Relaxed surfaces of Rb4Y2HfCdO8 (C2/m)

Miller indices refer to the conventional cell with roughly a = 11.7 Å, b = 6.9 Å, c = 6.7 Å, beta = 106.9°. A slab's termination, or an adsorbate's site, needn't be the most stable one. Unless it was free, the lattice is the bulk crystal's, which may come from another functional.

A (221) slab (5 Cd, 5 Hf, 40 O, 20 Rb and 10 Y atoms), relaxed in r2SCAN+rVV10:
80
Lattice="6.7808 0 0 0.1244 15.0925 0 0 0 26.8088" pbc="T T F"
Rb 5.188 12.903 7.838
Rb 1.833 12.904 7.912
Rb 1.836 5.159 7.995
O 3.452 0.102 8.109
Rb 5.221 5.246 8.089
O 0.275 7.787 8.189
O 3.395 7.719 8.318
O 3.387 10.476 8.326
O 6.808 15.063 8.256
Y 5.128 1.494 8.449
Cd 1.707 1.385 8.479
Y 5.206 9.086 8.467
O 0.075 3.03 8.57
Hf 1.855 9.054 8.608
O 0.25 10.54 8.58
O 3.572 3.179 8.792
O 1.777 9.077 10.565
O 5.272 9.2 10.593
O 5.097 1.689 10.677
O 1.95 1.734 10.817
Y 0.143 3.139 10.844
Rb 3.613 14.387 10.773
Hf 3.517 3.155 10.851
O 5.125 4.555 10.943
Rb 0.122 6.778 10.89
Rb 3.58 6.836 10.936
Y 0.165 10.779 10.86
Cd 3.604 10.762 10.882
Rb 0.274 14.476 10.855
O 1.935 4.595 11.06
O 1.88 12.173 11.124
O 5.361 12.284 11.282
O 3.496 3.127 13.015
O 0.208 3.179 13.119
O 0.129 10.806 13.178
O 3.747 10.84 13.271
Rb 1.836 0.893 13.427
Rb 5.235 0.94 13.404
Y 1.878 4.69 13.404
Cd 5.268 4.69 13.404
Rb 5.301 8.441 13.405
Rb 1.919 8.488 13.382
Y 1.94 12.237 13.404
Hf 5.33 12.237 13.404
O 0.133 13.633 13.538
O 3.751 13.667 13.631
O 3.547 6.201 13.69
O 0.26 6.254 13.794
O 5.3 12.189 15.527
O 1.821 4.785 15.748
O 2 12.3 15.685
Rb 0.176 2.544 15.873
Rb 3.634 2.602 15.918
O 5.411 4.826 15.866
Cd 0.276 13.711 15.927
Y 3.715 13.694 15.949
Hf 0.238 6.226 15.957
Y 3.613 6.242 15.965
O 1.806 7.647 15.992
Rb 3.606 9.998 15.954
Rb 0.267 10.087 16.036
O 5.44 7.692 16.132
O 5.265 0.181 16.216
O 1.979 0.303 16.243
O 0.184 6.202 18.017
Hf 1.901 0.327 18.2
O 3.68 6.351 18.239
O 3.63 13.933 18.228
Y 5.33 0.295 18.341
Cd 2.048 7.996 18.33
Y 5.408 7.887 18.36
O 0.36 1.661 18.491
O 0.493 13.997 18.482
O 3.48 1.594 18.62
O 3.853 9.41 18.552
Rb 5.315 4.135 18.72
O 0.304 9.279 18.7
Rb 1.92 4.222 18.814
Rb 2.047 11.57 18.897
Rb 5.472 11.571 18.971

A (20-1) slab (3 Cd, 3 Hf, 24 O, 12 Rb and 6 Y atoms), relaxed in r2SCAN+rVV10 with the first 16 atoms held:
48
Lattice="6.9014 0 0 -3.4507 7.4928 0 0 0 28.9595" pbc="T T F"
O 1.519 1.468 12.949
O 5.383 1.468 12.949
Hf 0 0 13.165
Cd 3.451 0 13.165
Rb 3.451 3.677 13.169
Rb 0 3.816 13.161
O -1.932 6.025 13.381
O 1.932 6.025 13.381
O 0 0.013 15.317
O 0 7.446 15.46
Rb 1.746 2.239 15.664
Rb 5.156 2.239 15.664
Y -1.725 5.986 15.664
Y 1.725 5.986 15.664
O 3.451 4.525 15.868
O 0 4.466 16.011
Rb 3.451 6.926 7.661
Rb 0 6.806 7.796
O -1.936 4.45 8.01
O 1.936 4.45 8.01
Cd 0 3.223 8.302
O 1.922 1.614 8.379
O 4.98 1.614 8.379
Hf 3.451 3.116 8.379
O 3.451 3.064 10.371
O 0 2.972 10.54
Rb -1.683 5.335 10.64
Rb 1.683 5.335 10.64
Y 1.698 1.475 10.658
Y 5.203 1.475 10.658
O 3.451 0.073 10.851
O 3.451 7.484 11.004
O -1.539 5.939 17.967
O 1.539 5.939 17.967
Rb 3.451 0.756 18.118
Rb 0 0.58 18.243
Hf 0 4.524 18.174
Cd 3.451 4.507 18.187
O 1.522 3.01 18.355
O 5.379 3.01 18.355
O 0 4.484 20.269
Y 1.737 2.899 20.508
Y 5.165 2.899 20.508
O 3.451 4.416 20.553
O 3.451 1.503 20.703
O 0 1.565 20.904
Rb -1.725 6.643 20.985
Rb 1.725 6.643 20.985

A (001) slab (2 Cd, 2 Hf, 16 O, 8 Rb and 4 Y atoms), relaxed in r2SCAN+rVV10 with the first 12 atoms held:
32
Lattice="6.7808 0 0 -3.2686 5.9409 0 0 0 28.7905" pbc="T T F"
O 1.655 0.786 12.304
O 5.163 0.957 12.304
O 0.006 4.005 12.28
O 3.621 4.112 12.304
Rb 1.819 2.934 14.309
Rb 3.429 0.001 14.366
Rb 6.775 0.003 14.424
Rb 5.165 2.936 14.366
O 3.431 1.98 16.429
O 0.158 2.151 16.429
O 1.704 4.766 16.429
O -1.462 4.873 16.452
Rb 1.889 0.933 8.235
Rb 3.605 3.836 8.235
O 1.788 2.951 9.993
O -3.119 5.852 9.994
O -1.567 3.162 10.065
O -0.014 5.79 10.065
Y 0.029 1.977 11.089
Y 1.794 4.963 11.089
Cd 3.454 1.967 11.23
Hf -1.562 4.932 11.213
Cd 5.183 0.944 17.331
Y 1.76 0.99 17.631
Hf 0.13 3.932 17.617
Y 3.493 3.921 17.631
O 1.694 3.007 18.66
O -1.465 3.11 18.739
O 0.081 5.725 18.739
O -3.202 5.902 18.727
Rb 5.104 0.991 20.383
Rb -1.56 4.931 20.605

A (001) slab (2 Cd, 2 Hf, 16 O, 8 Rb and 4 Y atoms), relaxed in r2SCAN+rVV10:
32
Lattice="6.7808 0 0 -3.2686 5.9409 0 0 0 28.8482" pbc="T T F"
Rb -0.11 3.82 8.209
Rb 1.894 1.056 8.294
O 1.669 2.95 10.028
O -0.028 5.719 10.037
O -3.086 5.915 10.111
O -1.558 3.14 10.156
Y 1.841 4.954 11.096
Cd 3.456 1.985 11.197
Y 0.032 1.957 11.268
Hf -1.591 4.933 11.263
O 5.136 0.918 12.339
O 0.026 4.02 12.344
O 3.582 4.111 12.347
O 1.672 0.795 12.391
Rb 1.832 2.953 14.345
Rb 3.446 0.002 14.394
Rb 5.148 2.935 14.454
Rb 3.493 5.924 14.503
O 3.458 2.019 16.509
O 0.141 2.142 16.457
O 1.743 4.767 16.502
O -1.482 4.857 16.504
Y 1.781 0.98 17.58
Hf 0.136 3.945 17.585
Cd 5.137 0.951 17.651
Y 3.484 3.924 17.753
O 1.63 2.963 18.738
O 0.103 5.738 18.693
O -1.428 3.159 18.811
O -3.125 5.928 18.821
Rb -0.081 1.881 20.554
Rb -1.346 5.058 20.639

A (20-1) slab (5 Cd, 5 Hf, 40 O, 20 Rb and 10 Y atoms), relaxed in r2SCAN+rVV10 with the first 32 atoms held:
80
Lattice="6.9014 0 0 -3.4507 7.4928 0 0 0 38.9565" pbc="T T F"
O 0 0.013 15.317
O 0 7.446 15.46
Rb 1.746 2.239 15.664
Rb 5.156 2.239 15.664
Y -1.725 5.986 15.664
Y 1.725 5.986 15.664
O 3.451 4.525 15.868
O 0 4.466 16.011
O -1.519 5.946 17.947
O 1.519 5.946 17.947
Rb 0 0.662 18.167
Rb 3.451 0.802 18.159
Hf 0 4.478 18.163
Cd 3.451 4.478 18.163
O 1.519 3.011 18.379
O 5.383 3.011 18.379
O 0 4.491 20.315
O 3.451 4.432 20.458
Y 1.725 2.971 20.662
Y 5.176 2.971 20.662
Rb -1.746 6.718 20.662
Rb 1.746 6.718 20.662
O 0 1.511 20.866
O 3.451 1.451 21.009
O 1.932 2.932 22.946
O 4.97 2.932 22.946
Cd 0 1.464 23.162
Hf 3.451 1.464 23.162
Rb 0 5.141 23.166
Rb 3.451 5.28 23.158
O -1.519 7.489 23.378
O 1.519 7.489 23.378
Rb 3.451 6.932 7.653
Rb 0 6.808 7.79
O -1.935 4.449 8.007
O 1.935 4.449 8.007
Cd 0 3.226 8.301
O 1.921 1.614 8.375
O 4.98 1.614 8.375
Hf 3.451 3.116 8.377
O 3.451 3.064 10.369
O 0 2.972 10.541
Rb -1.683 5.339 10.636
Rb 1.683 5.339 10.636
Y 1.697 1.47 10.653
Y 5.205 1.47 10.653
O 3.451 0.071 10.844
O 3.451 7.482 11.001
O 1.524 1.455 12.944
O 5.377 1.455 12.944
Rb 3.451 3.686 13.146
Cd 3.451 0.013 13.164
Rb 0 3.82 13.152
Hf -3.451 7.491 13.177
O -1.932 6.03 13.382
O 1.932 6.03 13.382
O 3.451 1.474 25.315
O 0 1.406 25.438
Rb 1.715 3.7 25.679
Rb 5.187 3.7 25.679
Y -1.722 7.448 25.652
Y 1.722 7.448 25.652
O 0 5.992 25.876
O 3.451 5.95 26.013
O -1.911 7.41 27.967
O 1.911 7.41 27.967
Rb 0 2.22 28.113
Rb 3.451 2.041 28.249
Cd 0 5.977 28.191
Hf 3.451 6 28.175
O -1.93 4.48 28.354
O 1.93 4.48 28.354
O 3.451 5.955 30.27
Y -1.714 4.367 30.507
Y 1.714 4.367 30.507
O 0 5.884 30.556
O 0 2.97 30.697
O 3.451 3.035 30.907
Rb 1.725 0.617 30.989
Rb 5.177 0.617 30.989

A (221) slab (7 Cd, 7 Hf, 56 O, 28 Rb and 14 Y atoms), relaxed in r2SCAN+rVV10 with the first 48 atoms held:
112
Lattice="6.7808 0 0 0.1244 15.0925 0 0 0 31.8603" pbc="T T F"
O 3.473 3.094 13.001
O 0.2 3.183 13.146
O 0.13 10.79 13.2
O 3.746 10.827 13.304
Rb 5.247 0.926 13.419
Y 1.878 4.69 13.404
Cd 5.268 4.69 13.404
Rb 1.943 8.502 13.357
Rb 5.289 8.454 13.39
Y 1.94 12.237 13.404
Hf 5.33 12.237 13.404
Rb 1.813 0.879 13.452
O 0.134 13.646 13.505
O 3.75 13.683 13.608
O 3.556 6.197 13.662
O 0.282 6.287 13.807
O 5.291 12.203 15.527
O 1.824 4.808 15.726
O 2.018 12.293 15.672
O 5.439 4.844 15.829
Rb 0.202 2.472 15.915
Rb 3.637 2.519 15.883
Hf 0.243 6.254 15.93
Y 3.634 6.254 15.93
Rb 0.285 10.036 15.945
Cd 0.306 13.8 15.93
Y 3.696 13.8 15.93
O 1.828 7.663 16.031
Rb 3.631 9.988 15.978
O 5.443 7.7 16.134
O 5.249 0.214 16.188
O 1.976 0.304 16.333
O 0.205 6.221 18.053
O 3.712 6.31 18.198
O 3.643 13.917 18.252
Rb 2.02 11.581 18.441
Rb 5.455 11.629 18.408
O 0.477 13.954 18.355
Hf 1.937 0.271 18.456
Y 5.328 0.271 18.456
Rb 5.325 4.006 18.503
Rb 1.979 4.053 18.471
Cd 2 7.817 18.456
Y 5.39 7.817 18.456
O 3.522 1.681 18.557
O 0.356 1.717 18.66
O 0.287 9.324 18.714
O 3.794 9.414 18.859
Rb 5.186 12.9 7.818
Rb 1.831 12.894 7.93
Rb 1.826 5.144 7.996
O 3.449 0.091 8.112
Rb 5.212 5.234 8.093
O 0.271 7.774 8.193
O 6.805 15.059 8.244
O 3.391 7.71 8.312
O 3.384 10.465 8.334
Y 5.122 1.487 8.448
Cd 1.702 1.377 8.481
Y 5.202 9.075 8.469
O 0.066 3.027 8.583
Hf 1.85 9.042 8.609
O 0.247 10.526 8.585
O 3.561 3.167 8.793
O 1.772 9.06 10.567
O 5.266 9.185 10.596
O 5.089 1.678 10.676
O 1.935 1.72 10.821
Rb 3.61 14.379 10.781
Rb 0.268 14.459 10.842
Y 0.132 3.125 10.854
Hf 3.505 3.135 10.858
Rb 0.115 6.766 10.89
Rb 3.574 6.816 10.918
Y 0.163 10.764 10.864
Cd 3.603 10.754 10.88
O 5.116 4.541 10.958
O 1.923 4.585 11.063
O 1.879 12.153 11.118
O 5.355 12.26 11.279
O 1.912 0.248 20.581
O 5.389 0.355 20.743
O 5.345 7.923 20.797
Rb 3.694 5.692 20.942
O 2.151 7.966 20.902
Y 0.324 1.743 20.997
Cd 3.664 1.753 20.98
Rb 0.372 5.741 20.97
Y 0.355 9.383 21.006
Hf 3.762 9.373 21.002
O 5.333 10.788 21.04
Rb 0.344 13.141 21.018
Rb 3.782 13.221 21.079
O 2.178 10.83 21.185
O 2.001 3.323 21.264
O 5.495 3.448 21.293
O 3.707 9.341 23.067
O 0.24 1.981 23.275
Hf 5.417 3.465 23.251
O 0.421 9.48 23.278
Y 2.066 3.432 23.391
Y 2.145 11.02 23.412
Cd 5.565 11.13 23.379
O 3.883 2.043 23.526
O 3.877 4.798 23.548
O 0.587 12.541 23.617
O 0.216 4.734 23.667
O 3.819 12.417 23.748
Rb 2.055 7.274 23.768
Rb 5.442 7.364 23.864
Rb 5.561 14.706 23.93
Rb 2.207 14.7 24.042
